Relaxed point defects in Bi2S6O21 (P-1)

Each is one defect in a periodic cell, named by the atoms that it adds and removes. Nearby atoms may have rearranged, and its site needn't be the most stable one. Unless it was free, the lattice is the bulk crystal's, which may come from another functional.

One Bi vacancy (Bi7O84S24, net moment 1 μB), relaxed in r2SCAN:
115
Lattice="5.8029 10.2214 0.0379 -7.4435 10.1913 -0.0002 12.7305 -10.4644 11.5992" pbc="T T T"
O 1.116 7.196 0.352
O 0.884 1.641 0.631
S -1.895 8.476 0.832
O 0.296 11.909 0.767
S 4.831 8.4 0.955
S -1.763 3.291 1.138
O -3.301 9.267 1.093
S -2.607 13.579 1.06
O 3.425 9.22 1.162
O -1.222 14.524 1.197
O -0.362 4.232 1.325
O 4.563 7.034 1.419
O -2.051 7.15 1.406
O 3.766 4.272 1.533
O -0.873 9.28 1.494
O 2.972 14.436 1.547
O 5.81 9.087 1.784
O -2.388 12.465 1.982
O 4.188 12.434 2.158
O 2.467 0.146 2.426
O 1.637 10.23 2.372
O 0.419 15.78 2.413
S 3.587 -0.728 2.633
O 1.259 5.455 2.602
S 2.766 9.392 2.65
S -0.59 14.769 2.646
S 0.222 4.46 2.786
Bi -0.607 11.159 2.959
O 3.237 -2.058 3.091
O 2.415 8.059 3.105
O -0.031 13.51 3.098
O 0.765 3.186 3.229
Bi 3.563 5.874 3.235
Bi 5.909 11.094 3.191
Bi 2.724 16.083 3.258
O 4.691 -0.131 3.373
O 5.759 5.03 3.499
O 3.794 10.019 3.467
O -0.884 4.93 3.608
O -1.6 7.578 4.182
O 3.337 3.708 4.338
O 2.512 13.941 4.344
O 4.892 7.569 4.396
O 7.206 -0.709 4.807
O 1.405 11.828 4.809
O 2.336 1.58 4.947
O 6.275 9.482 4.947
O 5.666 1.904 5.038
O 4.783 12.045 5.041
S 6.627 -1.972 5.196
O 0.524 7.165 5.181
O 7.092 7.19 5.16
S 9.29 2.906 5.325
S 5.819 8.154 5.336
S 2.69 2.91 5.38
O 9.265 6.309 5.401
O 2.627 6.241 5.743
O 1.682 3.617 6.114
O 8.299 3.633 6.109
S 8.33 7.043 6.238
S 1.577 7.015 6.328
S 5.175 1.814 6.392
S 4.337 11.956 6.43
O 6.122 -2.047 6.537
O 10.393 2.62 6.476
O 3.886 2.758 6.504
O 8.74 8.361 6.622
O 4.702 0.468 6.746
O 5.415 8.051 6.718
O 3.938 10.606 6.818
O 9.315 -1.97 7.006
O 11.328 5.288 7.08
O 8.033 -4.129 7.199
O 7.791 6.225 7.306
O 6.031 2.37 7.41
O 12.611 2.441 7.372
O 5.421 5.036 8.095
O 7.265 -0.075 8.237
O 6.46 10.128 8.342
Bi 7.559 4.02 8.383
S 10.759 5.511 8.358
O 8.543 -4.355 8.549
Bi 5.012 -1 8.54
O 11.184 -3.497 8.57
O 8.671 1.859 8.619
O 10.259 6.842 8.647
O 8.096 11.891 8.647
Bi 11.902 -1.141 8.763
O 9.887 4.474 8.878
S 8.329 0.512 9.037
S 4.308 5.411 8.974
S 7.606 10.645 9.109
O 10.792 -5.796 9.221
O 7.001 -2.568 9.348
O 9.461 -0.333 9.272
O 8.618 9.602 9.321
O 12.059 5.313 9.486
S 7.425 -3.902 9.647
O 13.602 -2.469 9.656
O 5.295 0.739 10.056
O 7.429 5.712 10.108
O 13.181 2.692 10.283
O 6.54 2.813 10.311
O 12.436 -4.509 10.433
O 12.042 0.53 10.369
S 13.797 -3.606 10.574
O 7.706 0.645 10.553
O 14.484 0.599 10.643
S 6.319 1.468 10.811
O 8.088 -4.218 10.851
S 13.081 1.425 10.914
O 10.924 -2.002 11
O 10.342 8.21 11.148
O 10.076 2.807 11.28
O 11.014 -7.546 11.377
